Relaxed structures: P-3m1 Mg3Sb2(10-11) on P42/mnm SnO2(100)

2 cells of Mg3Sb2(10-11) on 5 of SnO2(100), with [1-210] along [010]; the film is strained by +4.2% and −2.5% in the plane and −1.4% along its normal. The learned potential PET-MAD placed the film on the substrate, for up to three pairs of terminations. DFT then relaxed up to 6 Å on each side of the interface, with the rest of the substrate held and the rest of the film rigid, and the same atoms of each slab alone.

The interface (42 Mg, 80 O, 28 Sb and 40 Sn atoms), relaxed in r2SCAN+rVV10:
190
Lattice="0 4.7519 0 -16.0241 0 0 0 0 56" pbc="T T F"
O -12.82 1.725 6.641
O -9.615 1.725 6.641
O -6.41 1.725 6.641
O -3.206 1.725 6.641
O -0.001 1.725 6.641
Sn -14.423 2.321 7.676
Sn -11.218 2.321 7.676
Sn -8.013 2.321 7.676
Sn -4.808 2.321 7.676
Sn -1.603 2.321 7.676
O -12.819 3.425 8.535
O -9.614 3.425 8.535
O -6.41 3.425 8.535
O -3.205 3.425 8.535
O 0 3.425 8.535
O -14.423 0.973 9.193
O -11.218 0.973 9.193
O -8.013 0.973 9.193
O -4.809 0.973 9.193
O -1.604 0.973 9.193
Sn -12.821 0.005 10.078
Sn -9.616 0.005 10.078
Sn -6.411 0.005 10.078
Sn -3.206 0.005 10.078
Sn -0.001 0.005 10.078
O -14.423 3.822 10.985
O -11.218 3.822 10.985
O -8.013 3.822 10.985
O -4.809 3.822 10.985
O -1.604 3.822 10.985
O -12.819 1.451 11.537
O -9.614 1.451 11.537
O -6.41 1.451 11.537
O -3.205 1.451 11.537
O 0 1.451 11.537
Sn -14.422 2.376 12.45
Sn -11.217 2.376 12.45
Sn -8.012 2.376 12.45
Sn -4.807 2.376 12.45
Sn -1.602 2.376 12.45
O -12.819 3.3 13.373
O -9.614 3.3 13.373
O -6.41 3.3 13.373
O -3.205 3.3 13.373
O 0 3.3 13.373
O -14.422 0.923 13.902
O -11.217 0.923 13.902
O -8.012 0.923 13.902
O -4.807 0.923 13.902
O -1.602 0.923 13.902
Sn -12.819 0 14.825
Sn -9.614 0 14.825
Sn -6.41 0 14.825
Sn -3.205 0 14.825
Sn 0 0 14.825
O -14.422 3.828 15.749
O -11.217 3.828 15.749
O -8.012 3.828 15.749
O -4.807 3.828 15.749
O -1.602 3.828 15.749
O -12.819 1.452 16.278
O -9.614 1.452 16.278
O -6.41 1.452 16.278
O -3.205 1.452 16.278
O 0 1.452 16.278
Sn -14.422 2.376 17.201
Sn -11.217 2.376 17.201
Sn -8.012 2.376 17.201
Sn -4.807 2.376 17.201
Sn -1.602 2.376 17.201
O -12.819 3.3 18.125
O -9.614 3.3 18.125
O -6.41 3.3 18.125
O -3.205 3.3 18.125
O 0 3.3 18.125
O -14.422 0.923 18.654
O -11.217 0.923 18.654
O -8.012 0.923 18.654
O -4.807 0.923 18.654
O -1.602 0.923 18.654
Sn -12.819 0 19.577
Sn -9.614 0 19.577
Sn -6.41 0 19.577
Sn -3.205 0 19.577
Sn 0 0 19.577
O -14.416 3.818 20.535
O -11.219 3.824 20.547
O -8.006 3.83 20.506
O -4.812 3.836 20.478
O -1.603 3.825 20.468
O -15.984 1.422 21.069
O -12.816 1.425 21.141
O -9.635 1.423 21.104
O -6.415 1.431 21.059
O -3.213 1.391 21.079
Sn -8.021 2.375 21.936
Sn -4.826 2.412 21.885
Sn -1.573 2.369 21.858
Sn -14.399 2.383 22.044
Sn -11.232 2.388 22.054
O -3.186 3.35 22.727
O -0.05 3.351 22.83
O -9.561 3.336 22.897
O -6.407 3.365 22.854
O -12.83 3.349 23.029
O -7.976 1.05 23.534
O -4.819 1.129 23.461
O -1.571 1.1 23.467
O -14.492 1.005 23.639
O -11.176 1.029 23.653
Sn -3.203 0.056 24.064
Sn -6.34 0.013 24.308
Sn -0.089 4.654 24.347
Sn -9.545 4.699 24.364
Sn -12.85 4.742 24.6
O -4.657 4.013 25.228
O -11.05 3.79 25.333
O -14.68 3.738 25.375
O -1.833 4.138 25.387
O -7.843 4.177 25.535
Mg -3.42 3.827 26.843
Mg -11.254 3.03 27.072
Mg -14.83 3.299 27.273
Mg -6.952 3.922 27.337
Sb -13.051 0.915 27.508
Sb -5.131 1.568 27.66
Sb -9.085 2.788 28.678
Sb -1.131 4.053 28.652
Mg -2.574 1.676 29.093
Mg -10.422 0.451 29.201
Mg -5.613 2.312 30.394
Mg -13.616 4.738 30.46
Sb -14.984 2.353 31.15
Sb -6.963 4.709 31.254
Mg -8.912 2.461 31.588
Mg -1.039 4.585 31.552
Sb -3.044 2.276 31.909
Sb -11.093 4.742 31.913
Mg -12.468 2.323 32.576
Mg -4.456 4.699 32.576
Mg -15.414 2.343 33.99
Mg -7.402 4.719 33.99
Sb -8.845 2.354 34.611
Sb -0.833 4.73 34.611
Mg -2.848 2.33 34.992
Mg -10.86 4.706 34.992
Sb -12.872 2.312 35.372
Sb -4.859 4.688 35.372
Mg -6.307 2.323 35.992
Mg -14.319 4.699 35.992
Mg -9.253 2.343 37.406
Mg -1.241 4.719 37.406
Sb -2.683 2.354 38.026
Sb -10.696 4.73 38.026
Mg -12.711 2.33 38.407
Mg -4.699 4.706 38.407
Sb -6.711 2.312 38.788
Sb -14.723 4.688 38.788
Mg -0.146 2.323 39.407
Mg -8.158 4.699 39.407
Mg -3.092 2.343 40.821
Mg -11.104 4.719 40.821
Sb -12.547 2.354 41.442
Sb -4.535 4.73 41.442
Mg -6.55 2.33 41.823
Mg -14.562 4.706 41.823
Sb -0.549 2.312 42.203
Sb -8.562 4.688 42.203
Mg -10.009 2.323 42.822
Mg -1.997 4.699 42.822
Mg -12.955 2.343 44.237
Mg -4.943 4.719 44.237
Sb -6.386 2.354 44.857
Sb -14.398 4.73 44.857
Mg -0.322 2.334 45.338
Mg -8.335 4.71 45.338
Sb -10.416 2.335 45.582
Sb -2.404 4.711 45.582
Mg -3.854 2.337 46.265
Mg -11.866 4.713 46.265
Mg -6.791 2.335 47.652
Mg -14.803 4.711 47.652
Mg -10.16 2.331 48.416
Sb -0.215 2.338 48.406
Sb -8.227 4.714 48.406
Mg -2.148 4.707 48.416
Sb -4.153 2.33 49.108
Sb -12.165 4.706 49.108
Mg -13.619 2.332 49.395
Mg -5.607 4.708 49.395

The strained slab of P-3m1 Mg3Sb2(10-11) alone (42 Mg and 28 Sb atoms), relaxed in r2SCAN+rVV10:
70
Lattice="0 4.7519 0 -16.0241 0 0 0 0 35.84" pbc="T T F"
Mg -3.791 0.135 6.892
Mg -11.804 2.245 6.891
Sb -5.219 2.514 7.192
Sb -13.232 4.619 7.193
Sb -1.178 0.155 7.881
Sb -9.191 2.222 7.88
Mg -15.293 2.514 7.909
Mg -7.282 4.61 7.909
Mg -2.602 2.525 8.666
Mg -10.615 4.606 8.666
Mg -13.543 0.006 10.034
Mg -5.531 2.371 10.033
Sb -14.979 2.381 10.742
Sb -6.967 4.751 10.741
Mg -1.044 0.067 10.972
Mg -9.057 2.306 10.971
Sb -3.017 2.389 11.458
Sb -11.029 4.734 11.459
Mg -12.446 2.372 12.086
Mg -4.434 4.748 12.086
Mg -7.38 0.015 13.5
Mg -15.392 2.391 13.5
Sb -0.811 0.026 14.121
Sb -8.823 2.402 14.121
Mg -10.838 0.003 14.502
Mg -2.826 2.379 14.502
Sb -12.85 2.361 14.882
Sb -4.838 4.737 14.882
Mg -6.285 2.372 15.501
Mg -14.297 4.748 15.501
Mg -1.219 0.015 16.916
Mg -9.231 2.391 16.916
Sb -10.674 0.026 17.536
Sb -2.662 2.402 17.536
Mg -4.677 0.003 17.917
Mg -12.689 2.379 17.917
Sb -6.689 2.361 18.297
Sb -14.701 4.737 18.297
Mg -0.124 2.372 18.917
Mg -8.136 4.748 18.917
Mg -11.082 0.015 20.331
Mg -3.07 2.391 20.331
Sb -4.513 0.026 20.952
Sb -12.525 2.402 20.952
Mg -14.54 0.003 21.333
Mg -6.528 2.379 21.333
Sb -0.528 2.361 21.713
Sb -8.54 4.737 21.713
Mg -9.987 2.372 22.332
Mg -1.975 4.748 22.332
Mg -4.921 0.015 23.747
Mg -12.933 2.391 23.747
Sb -14.376 0.026 24.367
Sb -6.364 2.402 24.367
Mg -8.313 0.006 24.848
Mg -0.301 2.382 24.848
Sb -2.382 0.007 25.092
Sb -10.394 2.383 25.092
Mg -11.845 0.01 25.775
Mg -3.833 2.386 25.775
Mg -14.782 0.008 27.162
Mg -6.77 2.384 27.162
Sb -8.205 0.01 27.916
Mg -2.126 0.004 27.925
Mg -10.139 2.38 27.925
Sb -0.193 2.386 27.916
Sb -12.144 0.002 28.618
Sb -4.132 2.378 28.618
Mg -5.585 0.004 28.905
Mg -13.597 2.38 28.905
